Relaxed structures from a DFT study of gaseous Hf(OiPr)3; name: triisopropoxohafnium

They can include metastable forms and fragments. An ion may have rearranged or come apart. Learned potentials proposed many of the starting structures.

The neutral form of Hf(OiPr)3 (9 C, 21 H, 1 Hf and 3 O atoms, doublet), relaxed in ωB97X-D3(BJ):
34
pbc="F F F"
Hf -0.37 -0.074 -0.045
C -1.56 -0.049 3.849
C -1.713 -1.155 2.809
C -1.015 -2.446 3.229
O -1.203 -0.72 1.573
H -1.997 -0.35 4.814
H -2.065 0.869 3.51
H -0.493 0.18 4.005
H -2.791 -1.365 2.672
H 0.062 -2.264 3.374
H -1.434 -2.832 4.172
H -1.135 -3.217 2.452
C 1.673 -1.365 -3.296
C 0.748 -2.166 -2.384
C 1.463 -3.336 -1.715
O 0.201 -1.32 -1.402
H 2.517 -0.958 -2.716
H 2.076 -1.996 -4.104
H 1.128 -0.523 -3.751
H -0.089 -2.563 -2.989
H 0.772 -3.882 -1.056
H 1.858 -4.039 -2.467
H 2.305 -2.967 -1.106
C 0.77 3.317 -1.945
C 0.387 3.141 -0.478
C -0.78 4.035 -0.071
O 0.062 1.795 -0.231
H 1.605 2.649 -2.207
H 1.075 4.355 -2.153
H -0.088 3.07 -2.591
H 1.263 3.396 0.149
H -1.667 3.801 -0.681
H -1.035 3.874 0.988
H -0.53 5.099 -0.211

The cation of Hf(OiPr)3 (9 C, 21 H, 1 Hf and 3 O atoms, charge +1, singlet), relaxed in ωB97X-D3(BJ):
34
pbc="F F F"
Hf -1.397 0.324 -1.107
C -2.057 0.203 2.809
C -2.312 -0.903 1.798
C -1.413 -2.115 1.982
O -2.118 -0.378 0.472
H -2.258 -0.161 3.828
H -2.711 1.068 2.62
H -1.007 0.534 2.764
H -3.369 -1.213 1.841
H -0.352 -1.82 1.927
H -1.589 -2.572 2.967
H -1.612 -2.874 1.211
C 2.102 -1.155 -2.15
C 0.755 -1.834 -2.335
C 0.591 -3.098 -1.507
O -0.285 -0.905 -1.981
H 2.267 -0.909 -1.088
H 2.913 -1.825 -2.474
H 2.162 -0.231 -2.743
H 0.596 -2.063 -3.402
H -0.407 -3.538 -1.652
H 1.341 -3.846 -1.804
H 0.73 -2.879 -0.436
C 0.471 3.012 1.094
C 0.354 3.018 -0.421
C 1.682 2.833 -1.136
O -0.544 1.968 -0.822
H -0.518 3.117 1.567
H 1.102 3.848 1.43
H 0.934 2.073 1.441
H -0.122 3.956 -0.754
H 2.16 1.89 -0.824
H 1.544 2.817 -2.227
H 2.364 3.66 -0.89

The anion of Hf(OiPr)3 (9 C, 21 H, 1 Hf and 3 O atoms, charge -1, singlet), relaxed in ωB97X-D3(BJ):
34
pbc="F F F"
Hf -0.06 0.435 -0.363
C -1.754 -0.721 3.265
C -2.325 -0.588 1.85
C -2.796 -1.939 1.305
O -1.384 -0.026 1
H -2.507 -1.125 3.965
H -1.421 0.263 3.63
H -0.878 -1.39 3.253
H -3.208 0.084 1.9
H -1.942 -2.636 1.246
H -3.577 -2.385 1.946
H -3.2 -1.812 0.288
C 1.76 -2.429 -2.797
C 0.326 -1.902 -2.701
C -0.649 -3.001 -2.267
O 0.263 -0.828 -1.826
H 2.093 -2.789 -1.81
H 1.836 -3.256 -3.526
H 2.439 -1.619 -3.107
H 0.021 -1.558 -3.712
H -1.67 -2.593 -2.207
H -0.644 -3.849 -2.975
H -0.371 -3.371 -1.266
C 0.838 4.045 1.167
C 1.48 3.382 -0.054
C 2.995 3.239 0.116
O 0.902 2.144 -0.293
H -0.249 4.134 1.017
H 1.258 5.051 1.348
H 1.008 3.423 2.062
H 1.296 4.038 -0.932
H 3.215 2.599 0.986
H 3.43 2.757 -0.774
H 3.477 4.222 0.261
